Relaxed surfaces of Mn3V3Fe4Si2C2 (F-43m)

Miller indices refer to the conventional cell with roughly a = 10.8 Å. A slab's termination, or an adsorbate's site, needn't be the most stable one. Unless it was free, the lattice is the bulk crystal's, which may come from another functional.

A (111) slab (8 C, 16 Fe, 12 Mn, 8 Si and 12 V atoms, net moment 51.9 μB), relaxed in r2SCAN with the first 21 atoms held:
56
Lattice="7.5512 0 0 -3.7756 6.5395 0 0 0 25.5423" pbc="T T F"
V -1.45 3.523 11.255
V 1.45 3.523 11.255
V 0 6.034 11.255
C 0 2.093 11.637
C -1.963 5.493 11.637
C 1.963 5.493 11.637
Si 3.776 2.18 11.727
Mn 1.469 0.848 12.097
Mn 6.082 0.848 12.097
Mn 3.776 4.843 12.097
Fe 3.776 0.668 13.446
Fe 2.467 2.936 13.446
Fe 5.085 2.936 13.446
V 0 2.686 13.622
V -1.45 5.197 13.622
V 1.45 5.197 13.622
Fe 0 0 13.993
Si 1.936 1.118 14.731
Si 5.615 1.118 14.731
Si 3.776 4.304 14.731
C 0 4.36 14.843
Fe 0 2.915 7.094
Fe -1.251 5.082 7.094
Fe 1.251 5.082 7.094
V 1.469 0.848 7.584
V 6.082 0.848 7.584
Fe 3.776 2.18 7.598
V 3.776 4.843 7.584
Si -1.835 3.3 8.552
Si 1.835 3.3 8.552
Si 0 6.478 8.552
C 0 0 8.676
Fe 0 4.36 9.364
Mn 0 1.723 9.703
Mn -2.283 5.678 9.703
Mn 2.283 5.678 9.703
Fe 2.539 1.466 9.844
Fe 5.013 1.466 9.844
Fe 3.776 3.608 9.844
Fe 3.776 2.18 15.605
Mn -1.476 3.507 15.841
Mn 1.476 3.507 15.841
Mn 0 6.065 15.841
Fe 0 1.421 16.06
Fe -2.545 5.829 16.06
Fe 2.545 5.829 16.06
V 2.372 1.369 17.372
V 5.179 1.369 17.372
V 3.776 3.801 17.372
C 3.776 0.008 17.915
C 1.895 3.266 17.915
C 5.656 3.266 17.915
Si 0 0 18.041
Mn 0 2.687 18.141
Mn -1.448 5.196 18.141
Mn 1.448 5.196 18.141

A (111) slab (8 C, 16 Fe, 12 Mn, 8 Si and 12 V atoms, net moment 58 μB), relaxed in r2SCAN with the first 21 atoms held:
56
Lattice="7.5512 0 0 -3.7756 6.5395 0 0 0 25.5015" pbc="T T F"
Si 1.936 1.118 10.756
Si 5.615 1.118 10.756
Si 3.776 4.304 10.756
C 0 4.36 10.868
Fe 3.776 2.18 11.608
Mn -1.469 3.511 11.888
Mn 1.469 3.511 11.888
Mn 0 6.056 11.888
Fe 0 1.441 12.056
Fe -2.528 5.819 12.056
Fe 2.528 5.819 12.056
V 2.326 1.343 13.446
V 5.225 1.343 13.446
V 3.776 3.854 13.446
C -1.812 3.313 13.828
C 1.812 3.313 13.828
C 0 6.452 13.828
Si 0 0 13.918
Mn 0 2.663 14.288
Mn -1.469 5.208 14.288
Mn 1.469 5.208 14.288
Si 3.776 2.18 7.45
V -1.382 3.562 7.471
V 1.382 3.562 7.471
V 0 5.956 7.471
C 0 2.148 7.576
C -1.915 5.466 7.576
C 1.915 5.466 7.576
Mn 1.433 0.827 8.131
Mn 6.118 0.827 8.131
Mn 3.776 4.885 8.131
Fe 3.776 0.721 9.389
Fe 2.512 2.909 9.389
Fe 5.039 2.909 9.389
V 0 2.677 9.687
V -1.457 5.201 9.687
V 1.457 5.201 9.687
Fe 0 0 10.029
Fe 1.286 0.742 15.661
Fe 6.265 0.742 15.661
Fe 3.776 5.055 15.661
V 3.776 0.455 15.79
V 2.282 3.042 15.79
V 5.27 3.042 15.79
Fe 0 4.36 16.221
Si 0 2.131 16.989
C 3.776 2.18 16.953
Si -1.931 5.474 16.989
Si 1.931 5.474 16.989
Mn 2.297 1.326 17.919
Mn 5.254 1.326 17.919
Mn 3.776 3.887 17.919
Fe 0 0 17.963
Fe -1.205 3.664 18.437
Fe 1.205 3.664 18.437
Fe 0 5.751 18.437

A (110) slab (12 C, 24 Fe, 18 Mn, 12 Si and 18 V atoms, net moment 85.4 μB), relaxed in r2SCAN with the first 28 atoms held:
84
Lattice="7.5512 0 0 0 10.679 0 0 0 24.6388" pbc="T T F"
Fe 3.776 3.552 11.056
Fe 0 4.414 11.117
Mn 1.469 0 11.277
Mn 6.082 0 11.277
V 2.326 8.009 11.257
V 5.225 8.009 11.257
C 0 1.282 11.62
Si 0 6.64 11.647
Si 3.776 1.301 11.744
C 3.776 6.621 11.771
V 1.45 2.67 12.133
V 6.101 2.67 12.133
Mn 2.306 5.339 12.114
Mn 5.245 5.339 12.114
Fe 0 8.892 12.335
Fe 3.776 9.753 12.274
V 0 0.619 13.583
Fe 2.467 0.926 13.583
Fe 5.085 0.926 13.583
Mn 3.776 3.262 13.583
C 1.963 4.058 13.583
C 5.588 4.058 13.583
V 0 4.72 13.583
Fe 1.248 7.127 13.583
Fe 6.303 7.127 13.583
Mn 3.776 7.417 13.583
Si 1.936 9.378 13.583
Si 5.615 9.378 13.583
Fe 0 9.084 7.218
Fe 3.776 9.471 7.16
Mn 2.298 5.464 7.553
Mn 5.253 5.464 7.553
V 1.465 2.591 7.661
V 6.086 2.591 7.661
C 3.776 6.925 7.695
Si 3.776 1.086 7.762
C 0 1.174 7.753
Si 0 6.776 7.772
Fe 3.776 3.471 8.334
Mn 1.457 0.009 8.384
Mn 6.094 0.009 8.384
Fe 0 4.458 8.39
V 2.295 8.025 8.435
V 5.256 8.025 8.435
Fe 2.544 1.785 9.764
Fe 5.007 1.785 9.764
Mn 0 2.082 9.801
Si 1.877 4.061 9.797
Si 5.674 4.061 9.797
V 3.776 5.976 9.808
Fe 1.243 6.273 9.76
Fe 6.308 6.273 9.76
Mn 0 8.639 9.805
C 1.822 9.399 9.843
C 5.729 9.399 9.843
V 3.776 10.035 9.752
Fe 0 8.881 14.783
Fe 3.776 9.745 14.9
Mn 2.293 5.342 15.047
Mn 5.258 5.342 15.047
V 1.467 2.702 15.064
V 6.084 2.702 15.064
C 3.776 6.642 15.391
C 0 1.313 15.516
Si 3.776 1.293 15.464
Si 0 6.693 15.55
V 2.327 8.034 15.878
V 5.224 8.034 15.878
Mn 1.468 10.675 15.864
Mn 6.083 10.675 15.864
Fe 3.776 3.544 16.204
Fe 0 4.528 16.234
V 3.776 5.799 17.214
V 3.776 9.955 17.238
Mn 0 2.246 17.32
Mn 0 8.711 17.259
C 1.906 9.332 17.313
C 5.646 9.332 17.313
Fe 2.615 1.734 17.542
Fe 4.936 1.734 17.542
Si 1.861 3.974 17.504
Si 5.69 3.974 17.504
Fe 1.262 6.27 17.524
Fe 6.289 6.27 17.524

A (311) slab (16 C, 32 Fe, 24 Mn, 16 Si and 24 V atoms, net moment 110.2 μB), relaxed in r2SCAN with the first 41 atoms held:
112
Lattice="7.5512 0 0 -3.7756 12.5222 0 0 0 27.4298" pbc="T T F"
C 0 2.186 11.444
Si -1.839 8.552 11.397
Si 1.839 8.552 11.397
Si 3.776 2.306 11.48
V -1.45 5.865 11.644
V 1.45 5.865 11.644
Fe 0 9.896 11.616
Fe 3.776 9.474 12.37
V 0 12.258 12.391
Mn 1.469 1.329 12.457
Mn 6.082 1.329 12.457
Fe 2.467 3.81 12.603
Fe 5.085 3.81 12.603
V 0 3.679 12.88
Si 3.776 5.634 13.048
C -1.963 11.976 12.99
C 1.963 11.976 12.99
C 0 5.737 13.118
Mn 0 7.716 13.171
Fe 2.528 7.592 13.434
Fe 5.024 7.592 13.434
V -1.45 10.072 13.627
V 1.45 10.072 13.627
Fe 3.776 1.836 13.72
Mn 3.776 11.636 13.71
Mn -1.469 5.501 14.424
Mn 1.469 5.501 14.424
Fe 0 1.524 14.525
Si 1.936 2.861 14.617
Si 5.615 2.861 14.617
C 0 9.016 14.664
Si 3.776 9.136 14.7
Fe 3.776 4.204 14.836
V 2.326 0.173 14.864
V 5.225 0.173 14.864
Fe 0 3.782 15.589
V 3.776 6.566 15.611
Mn -1.469 8.159 15.677
Mn 1.469 8.159 15.677
Fe -2.467 10.64 15.823
Fe 2.467 10.64 15.823
Fe 0 0.499 7.134
Fe 3.776 0.342 7.938
Mn 2.289 4.235 7.984
Mn 5.262 4.235 7.984
Si 1.783 1.706 8.056
Si 5.768 1.706 8.056
Fe 0 3.09 8.235
Si 0 7.534 8.162
V -2.332 11.644 8.561
V 2.332 11.644 8.561
Fe 3.776 2.495 9.039
C 3.776 7.512 8.977
Fe -1.212 9.394 9.155
Fe 1.212 9.394 9.155
V 0 5.261 9.259
Mn -2.091 7.004 9.318
Mn 2.091 7.004 9.318
V 3.776 9.344 9.723
C 1.921 5.108 9.773
C 5.631 5.108 9.773
Si 0 11.304 9.841
C 3.776 11.38 9.934
Mn 0 0.87 9.982
Fe 2.521 0.748 10.181
Fe 5.03 0.748 10.181
V 1.437 3.18 10.381
V 6.114 3.18 10.381
Mn 3.776 4.762 10.43
Fe 0 7.583 10.522
Fe 3.776 7.195 11.195
Mn -2.28 11.175 11.223
Mn 2.28 11.175 11.223
V 0 10.49 16.103
C -1.815 6.279 16.214
C 1.815 6.279 16.214
C 3.776 0.03 16.293
Si 3.776 12.469 16.259
Mn 3.776 2.027 16.391
Fe 1.238 1.904 16.651
Fe 6.313 1.904 16.651
V 2.29 4.384 16.864
V 5.261 4.384 16.864
Mn 0 5.934 16.935
Fe 3.776 8.66 16.901
Mn -1.48 12.332 17.6
Mn 1.48 12.332 17.6
Fe 0 8.326 17.801
Si -1.883 9.598 17.806
Si 1.883 9.598 17.806
C 3.776 3.359 17.886
Si 0 3.425 18.001
V 2.265 6.964 18.109
V 5.286 6.964 18.109
Fe 3.776 10.998 18.066
V 0 0.843 18.784
Mn 2.284 2.433 18.802
Mn 5.268 2.433 18.802
Fe 0 10.599 18.961
V 3.776 4.912 19.156
Fe -1.317 4.782 19.365
Fe 1.317 4.782 19.365
Si 0 6.686 19.443
C 3.776 6.841 19.363
Mn 3.776 8.847 19.405
C 1.848 0.665 19.545
C 5.703 0.665 19.545
V -2.196 11.202 19.83
V 2.196 11.202 19.83
Mn 3.776 0.354 19.928
Fe -1.214 8.71 20.024
Fe 1.214 8.71 20.024

A (100) slab (8 C, 16 Fe, 12 Mn, 8 Si and 12 V atoms, net moment 51.8 μB), relaxed in r2SCAN:
56
Lattice="7.5512 0 0 0 7.5512 0 0 0 25.239" pbc="T T F"
V 6.168 2.068 7.491
V 1.383 5.483 7.491
Fe 2.48 0.039 7.926
Fe 5.071 7.512 7.926
Mn 0 0 8.269
Si 3.843 1.793 8.648
C 0.221 1.938 8.609
C 7.33 5.613 8.609
Si 3.708 5.758 8.648
Fe 2.533 3.731 8.89
Fe 5.018 3.82 8.89
V 0 3.776 9.388
Mn 1.549 1.506 9.957
Mn 6.045 1.518 9.987
Mn 1.506 6.034 9.987
Mn 6.002 6.045 9.957
V 3.776 0 10.594
Fe 3.784 2.52 10.84
Fe 3.767 5.032 10.84
C 1.848 0.008 11.234
Si 1.908 3.772 11.228
Si 5.643 3.779 11.228
C 5.703 7.544 11.234
Fe 0.008 2.512 11.75
Fe 7.544 5.04 11.75
Mn 0 0 11.97
V 2.324 1.451 12.621
V 5.227 1.452 12.618
V 2.325 6.099 12.618
V 5.228 6.1 12.621
Mn 3.776 3.776 13.268
Fe 1.264 3.783 13.489
Fe 6.287 3.768 13.489
C 3.783 1.927 14.005
Si 7.548 1.868 14.011
C 3.768 5.624 14.005
Si 0.004 5.683 14.011
Fe 1.256 0.009 14.399
Fe 6.295 7.543 14.399
V 3.776 0 14.645
Mn 5.281 2.227 15.282
Mn 2.258 2.269 15.252
Mn 2.27 5.324 15.282
Mn 5.293 5.282 15.252
V 0 3.776 15.851
Fe 7.507 1.242 16.349
Fe 0.044 6.309 16.349
Si 1.982 0.067 16.591
C 5.713 3.555 16.63
C 1.838 3.997 16.63
Si 5.569 7.484 16.591
Mn 3.776 3.776 16.97
Fe 3.815 1.296 17.313
Fe 3.737 6.256 17.313
V 1.707 2.393 17.748
V 5.844 5.158 17.748
